Relaxed structures: In0.4375Ga0.5625As0.625Sb0.375/InAs0.3125P0.6875 on InAs(001)

Each layer is strained to the substrate's lattice, and an alloy is one quasirandom cell.

Bulk In0.4375Ga0.5625As0.625Sb0.375, strained in its (001) plane (10 As, 9 Ga, 7 In and 6 Sb atoms), relaxed in r2SCAN+rVV10:
32
Lattice="8.6069 0 0 0 8.6069 0 0 0 11.8628" pbc="T T T"
Ga 4.317 4.255 0.508
In 8.584 4.262 0.541
In 4.243 0.044 0.616
In 0.086 0.058 0.658
Sb 2.274 4.228 2.137
As 2.197 0.102 2.246
Sb 6.323 4.204 2.176
Sb 6.438 0.083 2.301
Ga 2.284 2.086 3.714
In 2.282 6.54 3.725
Ga 6.309 2.181 3.841
In 6.314 6.409 3.869
Sb 0.019 2.211 5.147
As 4.271 2.126 5.27
Sb 0.043 6.385 5.351
As 4.247 6.483 5.475
Ga 4.214 4.255 6.67
Ga 4.298 0.05 6.768
Ga 0.119 4.234 6.793
In 8.584 0.059 6.908
As 2.191 4.19 8.122
As 2.281 0.109 8.213
Sb 6.446 4.289 8.167
As 6.309 0.01 8.282
Ga 6.411 2.08 9.637
Ga 2.21 2.172 9.564
In 2.193 6.429 9.57
Ga 6.401 6.525 9.657
As 0.029 2.118 10.852
As 4.287 2.224 10.962
As 8.529 6.5 10.978
As 4.371 6.379 11.084

A superlattice of the two layers (22 As, 12 Ga, 36 In, 15 P and 11 Sb atoms), relaxed in r2SCAN:
96
Lattice="8.6069 0 0 0 8.6069 0 0 0 35.1624" pbc="T T T"
Ga 4.303 4.22 0.592
In 4.256 0.082 0.674
In 0.093 0.044 0.811
In 8.604 4.28 0.765
As 2.231 0.116 2.334
Sb 2.315 4.209 2.277
Sb 6.29 4.211 2.282
Sb 6.419 0.076 2.393
Ga 2.298 2.07 3.823
In 2.31 6.551 3.797
Ga 6.3 2.178 3.919
In 6.29 6.411 3.958
Sb 0.014 2.208 5.205
As 4.279 2.117 5.356
Sb 0.046 6.387 5.386
As 4.242 6.487 5.563
Ga 4.213 4.253 6.726
Ga 4.302 0.049 6.834
Ga 0.116 4.24 6.825
In 8.58 0.053 6.946
As 2.184 4.19 8.146
As 2.275 0.107 8.241
Sb 6.448 4.292 8.195
As 6.312 0.007 8.316
Ga 6.408 2.081 9.648
Ga 2.204 2.172 9.567
In 2.19 6.428 9.578
Ga 6.399 6.524 9.673
As 0.03 2.113 10.833
As 4.278 2.227 10.953
As 8.531 6.503 10.967
As 4.366 6.375 11.08
Ga 4.313 4.253 12.356
In 8.587 4.258 12.355
In 4.233 0.044 12.452
In 0.093 0.06 12.49
Sb 2.255 4.226 13.952
Sb 6.343 4.192 13.98
As 2.191 0.096 14.081
Sb 6.44 0.088 14.1
Ga 2.264 2.096 15.518
In 2.247 6.522 15.543
Ga 6.327 2.176 15.636
In 6.348 6.406 15.634
As 4.271 2.149 17.002
Sb 0.016 2.177 16.962
Sb 0.019 6.428 17.179
As 4.273 6.449 17.187
In 4.332 0.042 18.602
In 4.276 4.254 18.63
In 8.558 0.068 18.748
In 0.023 4.229 18.818
As 2.185 0.035 20.131
P 6.403 0.037 20.108
P 6.404 4.264 20.102
P 2.201 4.261 20.156
In 2.176 6.416 21.538
In 6.424 6.457 21.466
In 6.382 2.148 21.562
In 2.223 2.184 21.637
As 8.585 2.149 23.006
As 4.323 6.458 23.033
As 8.582 6.458 22.973
P 4.326 2.148 23.075
In 4.31 0.032 24.509
In 4.356 4.272 24.486
In 8.553 4.309 24.479
In 8.601 8.602 24.504
P 2.15 0.004 25.909
P 6.458 0.004 25.915
As 2.148 4.303 25.916
P 6.458 4.302 25.928
In 6.463 2.151 27.32
In 6.458 6.458 27.311
In 2.146 2.109 27.365
In 2.151 6.502 27.357
P 8.591 2.144 28.747
P 4.322 2.153 28.73
P 4.322 6.459 28.721
P 8.591 6.467 28.738
In 4.32 4.313 30.124
In 8.596 4.306 30.13
In 4.358 8.603 30.113
In 8.554 0.003 30.152
P 2.155 4.311 31.505
As 2.171 0 31.562
P 6.437 0 31.59
P 6.458 4.314 31.552
In 2.198 2.222 32.966
In 6.415 2.168 32.966
In 2.163 6.392 32.979
In 6.449 6.451 32.984
As 0.009 2.151 34.409
P 4.301 2.245 34.415
As 4.298 6.366 34.502
As 0.013 6.472 34.484
